Relaxed point defects in ZnBe2Se3 (Cc)

Each is one defect in a periodic cell, named by the atoms that it adds and removes. Nearby atoms may have rearranged, and its site needn't be the most stable one. Unless it was free, the lattice is the bulk crystal's, which may come from another functional.

Ge in place of one Zn atom (Be16GeSe24Zn7, charge +2), relaxed in r2SCAN:
48
Lattice="-5.3859 5.6612 6.1481 -5.3859 -5.6612 6.1481 7.6481 5.6612 6.1447" pbc="T T T"
Se 0.058 1.054 2.396
Zn -1.1 -1.074 3.069
Se -4.401 0.928 5.348
Se -0.986 2.967 5.32
Se -4.247 -2.711 5.36
Se -1.01 -1.08 5.472
Se -4.268 4.61 5.47
Se 2.29 4.591 5.478
Be 1.139 2.797 6.127
Ge -5.377 -4.688 6.159
Zn -2.105 0.978 6.167
Be 4.372 4.634 6.202
Be -2.068 4.747 6.174
Se -2.021 -2.974 8.422
Se -5.465 -0.913 8.422
Se -5.268 2.672 8.425
Se 1.22 2.695 8.389
Se -2.2 4.724 8.395
Se 4.276 4.729 8.435
Se -2.03 1.072 8.588
Se 1.206 6.743 8.557
Be -6.483 -2.712 9.223
Zn -3.16 -0.982 9.215
Be -6.452 0.946 9.235
Be 0.101 0.941 9.15
Be 3.303 2.842 9.153
Be -3.154 2.874 9.239
Zn 0.096 4.695 9.202
Be -3.116 6.586 9.21
Be 3.299 6.608 9.24
Se -3.325 6.583 11.442
Se -6.519 0.925 11.478
Se 0.006 0.93 11.497
Se -3.075 2.96 11.49
Se 0.154 8.616 11.494
Se 0.129 4.601 11.624
Zn -4.22 0.973 12.292
Be -7.431 2.753 12.344
Be -1.003 2.863 12.349
Be -4.262 4.7 12.278
Zn -1.031 6.636 12.264
Be 2.205 8.398 12.348
Be 2.192 4.773 12.351
Se -4.357 4.726 14.529
Se -0.916 2.697 14.588
Se -0.916 6.744 14.687
Zn -2.07 4.718 15.26
Be -5.3 2.869 15.377

Ge in place of one Zn atom (Be16GeSe24Zn7, charge -2), loosely relaxed in r2SCAN:
48
Lattice="-5.3859 5.6612 6.1481 -5.3859 -5.6612 6.1481 7.6481 5.6612 6.1447" pbc="T T T"
Zn -1.07 -0.875 2.065
Se 0.225 1.209 2.84
Be -0.992 2.926 3.183
Se -4.444 0.911 5.321
Se -4.075 -2.623 5.379
Se -0.919 -1.055 5.376
Se -0.982 2.99 5.447
Se -4.13 4.483 5.468
Se 2.181 4.52 5.482
Zn -2.114 0.892 6.038
Be -5.321 -0.995 6.145
Be 1.122 2.74 6.221
Be -5.323 2.771 6.19
Be -2.095 4.749 6.219
Be 4.301 4.692 6.172
Se -1.968 -2.914 8.445
Se -5.492 -0.912 8.416
Se 4.151 4.712 8.411
Se -2.118 1.088 8.467
Se -5.264 2.659 8.451
Se 1.214 2.66 8.486
Se -2.219 4.777 8.471
Se 1.198 6.753 8.569
Zn -3.201 -0.967 9.216
Be -0.028 0.931 9.18
Be -3.192 2.89 9.244
Zn 0.087 4.678 9.231
Be 3.304 6.592 9.235
Be -6.42 0.951 9.275
Be 3.352 2.886 9.352
Be -3.083 6.703 9.364
Se -0.431 0.887 11.337
Se -6.516 0.947 11.52
Se -3.134 3.003 11.515
Se 0.184 8.634 11.519
Se -3.162 6.594 11.612
Se 0.178 4.532 11.654
Zn -4.226 0.966 12.286
Be -1.041 2.772 12.294
Be -7.419 2.907 12.29
Be -4.293 4.754 12.315
Zn -0.874 6.616 12.354
Ge 1.855 0.621 12.6
Se -0.861 2.655 14.565
Se -4.314 4.747 14.585
Se -0.886 6.754 14.763
Be -5.288 2.903 15.405
Zn -1.994 4.678 15.37

Ge in place of one Zn atom (Be16GeSe24Zn7, charge -4), loosely relaxed in r2SCAN:
48
Lattice="-5.3859 5.6612 6.1481 -5.3859 -5.6612 6.1481 7.6481 5.6612 6.1447" pbc="T T T"
Zn -0.957 -0.563 1.722
Se 0.315 1.263 2.575
Be -0.968 2.865 3.213
Se -4.496 0.875 5.263
Se -4.119 -2.671 5.409
Se -1.034 -1.012 5.361
Se -0.985 2.901 5.447
Se -4.103 4.475 5.51
Se 2.076 4.452 5.531
Zn -2.238 0.892 6.083
Be -5.311 2.734 6.11
Be -2.058 -2.758 6.157
Be -5.348 -0.999 6.155
Be 1.069 2.689 6.233
Be -2.078 4.687 6.188
Be 4.907 4.874 6.289
Se -5.424 2.81 8.343
Se -5.526 -0.887 8.437
Se -2.304 1.14 8.417
Se 4.252 4.733 8.438
Se -1.967 -2.897 8.471
Se 1.246 2.617 8.541
Se -2.198 4.754 8.455
Se 1.181 6.72 8.527
Be -6.475 1.011 9.24
Be -3.364 2.907 9.204
Be 3.303 6.563 9.188
Zn -3.222 -0.914 9.283
Be 3.373 2.902 9.34
Zn 0.088 4.624 9.257
Be -3.07 6.662 9.358
Be 0.69 0.803 9.782
Se -1.035 0.924 11.224
Se -3.351 3.067 11.42
Se -6.568 0.943 11.495
Se 0.201 8.603 11.492
Se -3.215 6.565 11.594
Se 0.177 4.496 11.684
Ge 1.391 0.932 11.937
Zn -4.239 0.969 12.202
Be -4.416 4.745 12.27
Zn -0.92 6.587 12.329
Be -0.166 2.45 12.536
Se -0.802 2.615 14.639
Se -4.284 4.712 14.586
Se -0.931 6.734 14.746
Be -5.274 2.89 15.394
Zn -1.988 4.619 15.416

Ge in place of one Zn atom (Be16GeSe24Zn7, charge -3, atomic moments summing to 0.5 μB), loosely relaxed in r2SCAN:
48
Lattice="-5.3859 5.6612 6.1481 -5.3859 -5.6612 6.1481 7.6481 5.6612 6.1447" pbc="T T T"
Zn -0.967 -0.551 1.712
Se 0.285 1.288 2.608
Be -0.965 2.9 3.192
Se -4.498 0.86 5.291
Se -4.122 -2.692 5.434
Se -0.982 -1.028 5.361
Se -0.951 2.925 5.446
Se -4.014 4.401 5.46
Se 2.113 4.465 5.518
Zn -2.199 0.892 6.083
Be -5.306 2.745 6.149
Be -2.044 -2.745 6.174
Be -5.354 -1.028 6.182
Be -2.019 4.705 6.216
Be 4.225 4.681 6.184
Be 1.106 2.666 6.267
Se -5.501 -0.869 8.449
Se -2.204 1.147 8.433
Se -5.364 2.825 8.386
Se 4.282 4.736 8.412
Se -1.956 -2.889 8.477
Se -2.193 4.781 8.469
Se 1.288 2.632 8.556
Se 1.192 6.72 8.561
Zn -3.18 -0.886 9.221
Be -6.435 1.032 9.245
Be -3.274 2.898 9.18
Be 3.31 6.572 9.209
Zn 0.093 4.63 9.256
Be 3.412 2.907 9.361
Be -3.097 6.697 9.36
Be 0.798 0.796 9.768
Se -0.837 0.908 11.294
Se -6.529 0.96 11.508
Se -3.237 3.05 11.503
Se 0.17 8.642 11.517
Se -3.191 6.572 11.601
Se 0.152 4.498 11.678
Ge 1.663 0.551 11.831
Zn -4.244 0.97 12.27
Be -1.098 2.77 12.337
Be -4.373 4.772 12.314
Zn -0.896 6.61 12.33
Se -0.836 2.619 14.569
Se -4.266 4.7 14.576
Se -0.891 6.744 14.753
Be -5.272 2.897 15.415
Zn -1.961 4.624 15.378

Ge in place of one Zn atom (Be16GeSe24Zn7, charge -1, atomic moments summing to 0.5 μB), relaxed in r2SCAN:
48
Lattice="-5.3859 5.6612 6.1481 -5.3859 -5.6612 6.1481 7.6481 5.6612 6.1447" pbc="T T T"
Se 0.125 1.104 2.358
Zn -1.009 -0.886 3.04
Be -1.011 2.823 3.105
Se -4.47 0.903 5.345
Se -4.062 -2.521 5.376
Se -0.923 2.924 5.375
Se -0.957 -1.052 5.484
Se 2.211 4.534 5.51
Se -4.061 4.348 5.555
Zn -2.164 0.965 6.122
Be -5.379 -0.946 6.212
Be -5.368 2.734 6.223
Be 1.146 2.732 6.198
Be -2.034 4.662 6.23
Be 4.303 4.693 6.192
Se 4.304 4.749 8.42
Se -2.002 -2.955 8.464
Se -5.48 -0.928 8.452
Se -2.093 1.084 8.528
Se -5.299 2.697 8.473
Se 1.244 2.672 8.467
Se -2.187 4.734 8.467
Se 1.199 6.732 8.58
Zn -3.183 -0.969 9.234
Be 3.316 6.613 9.236
Be -6.437 0.943 9.278
Be 0.028 0.94 9.269
Be -3.188 2.882 9.255
Be 3.378 2.886 9.296
Zn 0.101 4.661 9.26
Be -3.217 6.622 9.255
Se -6.53 0.914 11.53
Se -0.4 0.92 11.461
Ge 2.217 0.905 11.482
Se -3.153 3.004 11.522
Se -3.225 6.581 11.522
Se 0.174 8.655 11.536
Se 0.148 4.544 11.682
Zn -4.233 0.968 12.3
Be -4.26 4.755 12.332
Zn -0.934 6.631 12.334
Be -7.434 2.813 12.357
Be -1.075 2.797 12.365
Se -0.903 2.701 14.603
Se -4.349 4.737 14.585
Se -0.888 6.742 14.745
Be -5.296 2.884 15.418
Zn -2.056 4.719 15.462

Ge in place of one Zn atom (Be16GeSe24Zn7, charge +1, atomic moments summing to 0.7 μB), loosely relaxed in r2SCAN:
48
Lattice="-5.3859 5.6612 6.1481 -5.3859 -5.6612 6.1481 7.6481 5.6612 6.1447" pbc="T T T"
Se 0.088 1.07 2.438
Zn -1.073 -1.026 3.072
Se -4.163 -2.613 5.341
Se -4.424 0.926 5.325
Se -0.968 2.961 5.34
Se -0.988 -1.072 5.484
Se -4.191 4.506 5.466
Se 2.251 4.563 5.483
Zn -2.132 0.976 6.13
Be -5.411 2.746 6.182
Be 1.14 2.766 6.154
Be -2.074 4.724 6.173
Be 4.344 4.674 6.165
Se -2.023 -2.963 8.428
Se -5.475 -0.928 8.414
Se -5.287 2.682 8.423
Se 1.224 2.686 8.42
Se -2.201 4.723 8.408
Se 4.293 4.733 8.406
Se -2.064 1.083 8.544
Se 1.203 6.744 8.555
Be -6.459 -2.754 9.234
Zn -3.175 -0.973 9.216
Be -6.45 0.94 9.235
Be 0.051 0.94 9.178
Be -3.179 2.878 9.238
Be 3.33 2.871 9.197
Zn 0.097 4.686 9.213
Be -3.135 6.595 9.226
Be 3.308 6.605 9.218
Se -0.157 0.922 11.446
Se -6.521 0.926 11.481
Se -3.114 2.98 11.495
Se -3.268 6.587 11.469
Se 0.157 8.633 11.499
Se 0.138 4.569 11.632
Zn -4.225 0.968 12.288
Ge 2.258 0.973 12.251
Be -7.443 2.776 12.334
Be -1.033 2.818 12.319
Be -4.255 4.731 12.295
Be 2.228 4.754 12.326
Zn -0.975 6.628 12.283
Se -4.352 4.733 14.549
Se -0.907 2.692 14.569
Se -0.915 6.745 14.704
Zn -2.059 4.701 15.307
Be -5.304 2.875 15.385

Ge in place of one Zn atom (Be32GeSe48Zn15), relaxed in r2SCAN:
96
Lattice="4.2548 0 -12.2945 -13.0339 0 0.0034 -6.517 11.3224 0.0017" pbc="T T T"
Zn -2.271 0.98 -12.286
Be -5.458 2.828 -12.273
Be 0.951 2.8 -12.273
Be -2.253 4.706 -12.289
Be -8.768 4.797 -12.278
Zn -12.034 6.623 -12.286
Zn -5.522 6.65 -12.287
Be -2.246 8.346 -12.265
Be -8.769 8.452 -12.281
Be -11.976 10.327 -12.273
Be -5.573 10.354 -12.275
Se -5.42 2.699 -10.016
Se 1.074 2.692 -10.016
Se -8.875 4.745 -10.027
Se -2.358 4.729 -10.029
Se -2.172 8.334 -10.007
Se -8.688 8.353 -10.012
Se -12.122 10.385 -10.025
Se -5.63 10.391 -10.024
Se -8.709 1.07 -9.925
Se -2.193 1.071 -9.87
Se -11.965 6.733 -9.868
Se -5.451 6.735 -9.868
Be -6.575 0.938 -9.24
Be -0.073 0.939 -9.203
Be -9.839 2.881 -9.231
Be -3.307 2.878 -9.202
Zn -6.581 4.681 -9.211
Zn -0.07 4.682 -9.209
Be -9.841 6.608 -9.207
Be -3.327 6.589 -9.206
Be -13.087 8.533 -9.201
Be -6.578 8.536 -9.196
Zn -9.832 10.336 -9.205
Zn -3.33 10.329 -9.24
Se -6.696 0.929 -6.984
Se -9.754 2.96 -6.962
Se -9.937 6.601 -6.959
Se -3.422 6.582 -6.957
Se -0.165 0.93 -6.945
Se -3.23 2.969 -6.944
Se -13.011 8.631 -6.94
Se -6.494 8.634 -6.936
Se -13.03 4.584 -6.792
Se -6.512 4.586 -6.796
Se -16.29 10.257 -6.812
Se -9.766 10.252 -6.791
Zn -4.4 0.986 -6.18
Be -10.898 4.729 -6.161
Zn -10.907 0.984 -6.123
Be -7.643 2.784 -6.141
Be -1.119 2.782 -6.116
Be -4.387 4.717 -6.14
Zn -14.161 6.641 -6.141
Zn -7.644 6.643 -6.14
Be -4.372 8.443 -6.145
Be -10.895 8.453 -6.13
Be -14.168 10.383 -6.145
Be -7.645 10.387 -6.121
Se -7.576 2.693 -3.877
Se -4.486 4.729 -3.888
Se -10.986 4.76 -3.917
Se -4.288 8.342 -3.891
Se -10.813 8.368 -3.87
Se -14.273 10.4 -3.888
Se -7.743 10.406 -3.859
Se -4.348 1.079 -3.766
Se -1.036 2.69 -3.846
Se -10.851 1.081 -3.695
Se -14.09 6.733 -3.726
Se -7.573 6.746 -3.725
Be -8.72 0.94 -3.055
Be -2.244 0.944 -3.07
Be -11.937 2.932 -3.058
Be -5.461 2.88 -3.075
Zn -8.707 4.695 -3.068
Zn -2.194 4.681 -3.062
Be -11.964 6.616 -3.075
Be -5.448 6.595 -3.075
Be -15.211 8.534 -3.064
Zn -11.979 10.348 -3.072
Zn -5.442 10.318 -3.06
Be -8.7 8.545 -3.048
Se -8.827 0.924 -0.799
Se -2.519 0.92 -0.83
Se -5.393 2.966 -0.809
Se -11.74 3.226 -0.832
Se -5.542 6.532 -0.819
Se -12.063 6.637 -0.819
Se -15.103 8.589 -0.8
Se -8.615 8.63 -0.787
Se -8.602 4.62 -0.653
Se -18.288 9.989 -0.667
Se -11.93 10.243 -0.655
Se -15.15 4.574 -0.643
Ge -12.982 0.967 -0.228

Ge in place of one Zn atom (Be16GeSe24Zn7, charge +2), relaxed in HSE06:
48
Lattice="-5.3859 5.6612 6.1481 -5.3859 -5.6612 6.1481 7.6481 5.6612 6.1447" pbc="T T T"
Se 0.062 1.067 2.391
Zn -1.094 -1.08 3.075
Se -4.409 0.928 5.347
Se -0.984 2.979 5.315
Se -4.252 -2.714 5.361
Se -1.004 -1.095 5.484
Se -4.27 4.611 5.481
Se 2.297 4.581 5.487
Be 1.138 2.794 6.123
Ge -5.379 -4.686 6.161
Zn -2.1 0.979 6.171
Be 4.376 4.635 6.206
Be -2.074 4.75 6.17
Se -2.018 -2.984 8.42
Se -5.477 -0.913 8.417
Se -5.262 2.659 8.423
Se 1.225 2.682 8.381
Se -2.211 4.723 8.389
Se 4.268 4.727 8.436
Se -2.02 1.085 8.6
Se 1.212 6.756 8.568
Be -6.485 -2.712 9.221
Zn -3.161 -0.98 9.215
Be -6.453 0.945 9.234
Be 0.106 0.94 9.153
Be 3.301 2.843 9.154
Be -3.153 2.877 9.239
Zn 0.095 4.692 9.195
Be -3.121 6.584 9.205
Be 3.299 6.607 9.243
Se -3.338 6.582 11.432
Se -6.529 0.926 11.474
Se 0.009 0.93 11.498
Se -3.068 2.973 11.486
Se 0.16 8.629 11.49
Se 0.133 4.59 11.628
Zn -4.218 0.98 12.295
Be -7.435 2.747 12.345
Be -1 2.857 12.349
Be -4.262 4.701 12.279
Zn -1.032 6.641 12.256
Be 2.205 8.399 12.349
Be 2.191 4.771 12.35
Se -4.366 4.725 14.526
Se -0.912 2.685 14.585
Se -0.91 6.756 14.691
Zn -2.069 4.716 15.262
Be -5.302 2.873 15.376

Ge in place of one Zn atom (Be16GeSe24Zn7, charge +1, atomic moments summing to 0.7 μB), relaxed in HSE06:
48
Lattice="-5.3859 5.6612 6.1481 -5.3859 -5.6612 6.1481 7.6481 5.6612 6.1447" pbc="T T T"
Se 0.089 1.079 2.44
Zn -1.078 -1.029 3.068
Se -4.156 -2.609 5.335
Se -4.437 0.922 5.33
Se -0.958 2.969 5.33
Se -0.979 -1.08 5.487
Se -4.186 4.503 5.476
Se 2.256 4.558 5.487
Zn -2.128 0.981 6.133
Be -5.409 2.747 6.184
Be 1.143 2.767 6.151
Be -2.074 4.717 6.173
Be 4.342 4.669 6.169
Se -2.013 -2.978 8.422
Se -5.486 -0.921 8.413
Se -5.28 2.669 8.421
Se 1.23 2.672 8.414
Se -2.212 4.728 8.403
Se 4.276 4.737 8.405
Se -2.057 1.092 8.558
Se 1.209 6.755 8.561
Be -6.459 -2.748 9.229
Zn -3.174 -0.979 9.212
Be -6.453 0.943 9.24
Be 0.052 0.941 9.186
Be -3.176 2.882 9.234
Be 3.331 2.873 9.194
Zn 0.094 4.685 9.208
Be -3.138 6.596 9.227
Be 3.304 6.606 9.227
Se -6.538 0.922 11.481
Se -0.164 0.917 11.452
Se -3.103 2.99 11.486
Se -3.29 6.582 11.465
Se 0.166 8.646 11.493
Se 0.141 4.564 11.638
Ge 2.26 0.976 12.246
Zn -4.231 0.978 12.284
Be -7.439 2.776 12.332
Be -1.029 2.817 12.319
Be -4.255 4.724 12.299
Be 2.226 4.747 12.33
Zn -0.986 6.639 12.276
Se -4.358 4.736 14.55
Se -0.901 2.675 14.565
Se -0.911 6.754 14.709
Zn -2.05 4.692 15.31
Be -5.301 2.879 15.383

Ge in place of one Zn atom (Be16GeSe24Zn7), relaxed in HSE06:
48
Lattice="-5.3859 5.6612 6.1481 -5.3859 -5.6612 6.1481 7.6481 5.6612 6.1447" pbc="T T T"
Se 0.119 1.09 2.436
Zn -1.058 -0.979 3.072
Se -4.054 -2.52 5.342
Se -4.481 0.922 5.329
Se -0.932 2.944 5.35
Se -0.946 -1.051 5.502
Se -4.106 4.43 5.509
Se 2.211 4.526 5.506
Zn -2.17 0.98 6.111
Be -5.388 -0.931 6.183
Be 1.143 2.735 6.192
Be -5.382 2.757 6.188
Be -2.051 4.683 6.193
Be 4.299 4.685 6.162
Se -2 -2.97 8.44
Se -5.49 -0.922 8.423
Se -5.294 2.679 8.437
Se -2.204 4.732 8.43
Se 4.282 4.747 8.4
Se -2.094 1.097 8.53
Se 1.24 2.657 8.464
Se 1.202 6.752 8.571
Be -6.429 -2.78 9.24
Zn -3.182 -0.977 9.228
Be -0.007 0.94 9.234
Be -3.193 2.889 9.244
Zn 0.101 4.673 9.238
Be 3.302 6.607 9.231
Be -6.452 0.943 9.263
Be 3.366 2.9 9.254
Be -3.15 6.608 9.25
Se -0.357 0.905 11.434
Se -6.537 0.92 11.505
Se -3.141 3.012 11.5
Se -3.248 6.584 11.501
Se 0.169 8.657 11.515
Se 0.15 4.537 11.666
Ge 2.227 0.989 12.141
Zn -4.231 0.975 12.288
Be -7.418 2.809 12.339
Be -1.068 2.787 12.318
Be -4.243 4.752 12.33
Zn -0.946 6.63 12.31
Se -0.893 2.667 14.57
Se -4.349 4.752 14.589
Se -0.912 6.749 14.743
Be -5.294 2.888 15.407
Zn -2.032 4.67 15.382

Ge in place of one Zn atom (Be16GeSe24Zn7, charge -1, atomic moments summing to 0.5 μB), relaxed in HSE06:
48
Lattice="-5.3859 5.6612 6.1481 -5.3859 -5.6612 6.1481 7.6481 5.6612 6.1447" pbc="T T T"
Se 0.13 1.12 2.333
Zn -0.999 -0.882 3.04
Be -1.005 2.821 3.102
Se -4.491 0.898 5.34
Se -4.061 -2.527 5.376
Se -0.915 2.938 5.37
Se -0.958 -1.063 5.493
Se 2.221 4.524 5.517
Se -4.055 4.342 5.561
Zn -2.171 0.975 6.112
Be -5.38 -0.954 6.211
Be -5.365 2.734 6.221
Be 1.147 2.732 6.201
Be -2.034 4.66 6.234
Be 4.307 4.696 6.196
Se -5.486 -0.929 8.449
Se 4.298 4.746 8.423
Se -2.003 -2.976 8.463
Se -2.081 1.099 8.532
Se -5.293 2.685 8.468
Se 1.246 2.665 8.469
Se -2.205 4.74 8.466
Se 1.205 6.747 8.587
Zn -3.175 -0.973 9.232
Be 3.316 6.612 9.236
Be -6.436 0.941 9.281
Be 0.026 0.939 9.273
Be -3.188 2.885 9.254
Be 3.378 2.888 9.298
Zn 0.098 4.667 9.256
Be -3.232 6.621 9.26
Se -6.539 0.91 11.53
Se -0.396 0.921 11.465
Ge 2.217 0.9 11.49
Se -3.144 3.012 11.519
Se -3.241 6.58 11.522
Se 0.179 8.667 11.528
Se 0.154 4.532 11.687
Zn -4.23 0.971 12.305
Be -4.264 4.75 12.333
Zn -0.936 6.633 12.321
Be -7.433 2.807 12.36
Be -1.071 2.794 12.37
Se -0.898 2.694 14.606
Se -4.363 4.737 14.583
Se -0.879 6.756 14.745
Be -5.3 2.886 15.415
Zn -2.063 4.726 15.46

Ge in place of one Zn atom (Be16GeSe24Zn7, charge -2), relaxed in HSE06:
48
Lattice="-5.3859 5.6612 6.1481 -5.3859 -5.6612 6.1481 7.6481 5.6612 6.1447" pbc="T T T"
Zn -1.07 -0.883 2.081
Se 0.227 1.222 2.82
Se -4.458 0.906 5.319
Se -4.078 -2.619 5.381
Se -0.91 -1.066 5.362
Se -0.974 2.998 5.435
Se -4.124 4.466 5.487
Se 2.195 4.509 5.492
Zn -2.114 0.897 6.032
Be -5.322 -0.999 6.147
Be 1.122 2.74 6.22
Be -5.32 2.76 6.191
Be -2.092 4.743 6.222
Be 4.304 4.701 6.178
Se -1.96 -2.924 8.44
Se -5.505 -0.904 8.411
Se 4.137 4.713 8.413
Se -2.109 1.1 8.474
Se -5.254 2.643 8.451
Se 1.218 2.65 8.482
Se -2.226 4.78 8.47
Se 1.199 6.765 8.567
Zn -3.201 -0.971 9.212
Be -0.025 0.929 9.186
Be -3.187 2.895 9.247
Zn 0.09 4.677 9.24
Be 3.297 6.595 9.237
Be -6.373 -2.731 9.325
Be -6.428 0.951 9.278
Be 3.349 2.886 9.36
Be -3.088 6.706 9.36
Se -0.425 0.89 11.342
Se -6.533 0.948 11.518
Se -3.127 3.015 11.514
Se 0.187 8.648 11.521
Se -3.184 6.592 11.603
Se 0.182 4.52 11.668
Zn -4.23 0.97 12.277
Be -1.04 2.767 12.3
Be -7.423 2.909 12.286
Be -4.295 4.752 12.317
Zn -0.885 6.621 12.348
Ge 1.876 0.647 12.574
Se -0.854 2.639 14.565
Se -4.322 4.744 14.584
Se -0.887 6.762 14.769
Be -5.289 2.904 15.41
Zn -1.994 4.667 15.377

Ge in place of one Zn atom (Be16GeSe24Zn7, charge -3, atomic moments summing to 0.5 μB), relaxed in HSE06:
48
Lattice="-5.3859 5.6612 6.1481 -5.3859 -5.6612 6.1481 7.6481 5.6612 6.1447" pbc="T T T"
Zn -0.966 -0.561 1.733
Se 0.279 1.299 2.594
Be -0.967 2.906 3.188
Se -4.51 0.859 5.291
Se -4.138 -2.71 5.436
Se -0.981 -1.043 5.358
Se -0.946 2.94 5.444
Se -4.007 4.389 5.473
Se 2.133 4.463 5.52
Zn -2.196 0.896 6.093
Be -2.062 -2.745 6.169
Be -5.345 -1.036 6.183
Be -5.301 2.742 6.151
Be -2.017 4.71 6.222
Be 4.239 4.697 6.188
Be 1.112 2.673 6.262
Se -5.512 -0.87 8.444
Se -5.367 2.811 8.386
Se 4.271 4.744 8.413
Se -1.964 -2.903 8.47
Se -2.175 1.169 8.459
Se -2.21 4.777 8.468
Se 1.301 2.622 8.553
Se 1.188 6.725 8.563
Zn -3.177 -0.882 9.211
Be -6.441 1.026 9.246
Be -3.278 2.897 9.18
Be 3.301 6.578 9.211
Zn 0.091 4.62 9.265
Be 3.415 2.913 9.369
Be -3.107 6.694 9.354
Be 0.814 0.788 9.767
Se -0.833 0.915 11.283
Se -6.541 0.967 11.505
Se -3.216 3.061 11.499
Se 0.184 8.672 11.504
Se -3.206 6.569 11.597
Se 0.162 4.491 11.691
Ge 1.671 0.519 11.823
Zn -4.241 0.977 12.266
Be -1.097 2.771 12.337
Be -4.375 4.763 12.311
Zn -0.891 6.625 12.325
Se -0.839 2.611 14.568
Se -4.279 4.693 14.57
Se -0.893 6.757 14.76
Be -5.281 2.894 15.409
Zn -1.967 4.627 15.383

Ge in place of one Zn atom (Be16GeSe24Zn7, charge -4), relaxed in HSE06:
48
Lattice="-5.3859 5.6612 6.1481 -5.3859 -5.6612 6.1481 7.6481 5.6612 6.1447" pbc="T T T"
Zn -0.945 -0.575 1.737
Se 0.312 1.278 2.552
Be -0.965 2.867 3.214
Se -4.503 0.866 5.26
Se -4.132 -2.68 5.415
Se -1.027 -1.03 5.363
Se -0.986 2.914 5.449
Se -4.11 4.477 5.533
Se 2.11 4.452 5.543
Zn -2.232 0.895 6.088
Be -5.306 2.729 6.104
Be -2.071 -2.759 6.157
Be -5.349 -1.005 6.156
Be 1.073 2.703 6.228
Be -2.084 4.692 6.195
Be 4.918 4.888 6.284
Se -5.425 2.79 8.333
Se -5.54 -0.89 8.433
Se -2.286 1.164 8.439
Se 4.248 4.734 8.427
Se -1.974 -2.902 8.471
Se 1.259 2.603 8.537
Se -2.22 4.755 8.456
Se 1.184 6.727 8.527
Be -6.48 1.005 9.243
Be -3.375 2.908 9.2
Be 3.302 6.561 9.187
Zn -3.227 -0.903 9.285
Be 3.377 2.905 9.346
Zn 0.088 4.616 9.258
Be -3.083 6.665 9.35
Be 0.699 0.797 9.781
Se -1.038 0.928 11.213
Se -3.33 3.069 11.408
Se -6.588 0.949 11.495
Se 0.211 8.625 11.486
Se -3.233 6.568 11.586
Se 0.182 4.485 11.692
Ge 1.395 0.924 11.93
Zn -4.245 0.971 12.195
Be -4.41 4.735 12.265
Zn -0.927 6.601 12.327
Be -0.154 2.441 12.542
Se -0.792 2.604 14.646
Se -4.289 4.704 14.585
Se -0.93 6.743 14.752
Be -5.28 2.887 15.391
Zn -1.99 4.618 15.43
